Relaxed point defects in CaMgSi2O6 (C2/c)

Each is one defect in a periodic cell, named by the atoms that it adds and removes. Nearby atoms may have rearranged, and its site needn't be the most stable one. Unless it was free, the lattice is the bulk crystal's, which may come from another functional.

One O vacancy (Ca12Mg12O71Si24), relaxed in r2SCAN:
119
Lattice="-1.4405 -8.9067 5.0591 5.4378 -8.9067 15.161 -12.6404 -8.9067 10.1344" pbc="T T T"
Mg -1.081 -5.258 3.792
Si -3.892 -3.605 3.895
O -2.352 -3.655 4.336
O -4.847 -4.293 5.081
O -0.522 -5.248 5.795
O -5.227 -6.676 5.979
Si 1.026 -5.284 6.22
Ca -1.812 -7.159 6.293
Si -4.617 -5.279 6.427
O -3.073 -5.247 6.882
O -0.731 -9.001 7.594
O -3.624 -8.746 7.568
O -6.117 -8.109 8.318
O -5.955 -11.12 8.506
Ca -2.459 -10.642 8.839
Si -4.576 -8.072 8.758
Mg -7.404 -9.713 8.863
Si -0.516 -7.874 8.942
Ca 2.36 -6.237 8.852
Si -10.229 -8.065 8.962
O -8.689 -8.12 9.407
O 1.048 -8.104 9.394
O -4.345 -9.052 10.107
O -11.199 -8.733 10.142
O -1.445 -8.721 10.14
O -6.843 -9.688 10.847
O -1.787 -11.127 11.029
O 3.084 -6.679 11.027
O -11.567 -11.111 11.056
Si -5.302 -9.738 11.289
Mg -3.233 -12.533 11.371
Ca -8.151 -11.566 11.397
Mg 1.618 -8.086 11.365
Si -10.969 -9.704 11.511
Si -1.187 -9.716 11.464
O -4.689 -11.134 11.743
O -9.421 -9.668 11.935
O 0.349 -9.679 11.926
O -9.934 -13.198 12.637
O -0.174 -13.197 12.622
O -7.017 -13.502 12.668
O -2.151 -9.063 12.671
O -12.438 -12.583 13.38
O -2.679 -12.613 13.366
O 2.358 -11.125 13.549
O -12.27 -15.572 13.567
O -7.419 -11.114 13.563
Si -10.899 -12.526 13.822
Si -1.137 -12.529 13.808
Ca -8.854 -15.129 13.922
Mg -4.032 -14.111 13.928
Ca -3.942 -10.662 13.904
Mg 0.908 -9.714 13.902
Si -6.802 -12.505 14.012
O -5.38 -15.585 14.257
O -0.549 -11.126 14.265
O -5.26 -12.546 14.46
O -0.891 -13.523 15.15
O -10.659 -13.518 15.166
O -7.751 -13.199 15.193
O 2.011 -13.203 15.178
O -3.394 -14.138 15.866
O -8.111 -15.586 16.088
O -3.237 -11.127 16.08
Si -1.859 -14.188 16.336
Ca -4.666 -16.051 16.438
Mg -4.693 -12.526 16.448
Ca 0.194 -11.579 16.438
Mg -9.565 -16.998 16.452
Si -7.504 -14.188 16.539
Si 2.254 -14.186 16.527
O -11.008 -15.586 16.808
O -1.26 -15.579 16.811
O 3.622 -11.135 16.784
O -5.961 -14.137 16.976
O 3.793 -14.137 16.97
O -6.5 -17.658 17.696
O -8.465 -13.509 17.722
O 1.296 -13.502 17.711
O -1.625 -13.187 17.673
O -9.002 -17.027 18.433
O 0.752 -17.024 18.416
O -3.952 -15.574 18.61
Si -7.463 -16.978 18.877
Si 2.291 -16.976 18.855
Mg -10.326 -18.599 18.982
Ca -0.52 -15.124 18.967
Mg -5.406 -14.17 18.965
Si -3.345 -16.972 19.066
O -11.741 -20.036 19.336
O -6.854 -15.579 19.325
O 2.905 -15.581 19.314
O -1.807 -17.023 19.513
O -7.221 -17.965 20.224
O 2.532 -17.965 20.203
O -4.311 -17.645 20.252
O 0.032 -18.592 20.946
O -9.727 -18.586 20.963
Si -8.189 -18.639 21.406
Si 1.571 -18.647 21.389
Ca -11.012 -20.479 21.508
Mg -1.243 -16.992 21.494
Ca -6.125 -16.032 21.498
Si -4.069 -18.637 21.596
O -2.693 -15.584 21.846
O -7.583 -20.036 21.863
O -2.53 -18.587 22.04
O -5.034 -17.962 22.778
O -7.942 -17.65 22.751
O -5.563 -21.478 23.482
Si -4.023 -21.424 23.924
Ca -6.845 -19.576 24.038
Si -9.668 -21.429 24.129
O -3.419 -20.027 24.376
O -8.129 -21.478 24.573
O -3.777 -22.416 25.267
O -6.279 -23.039 26.008
Si -4.741 -23.094 26.452
Mg -7.566 -21.445 26.558
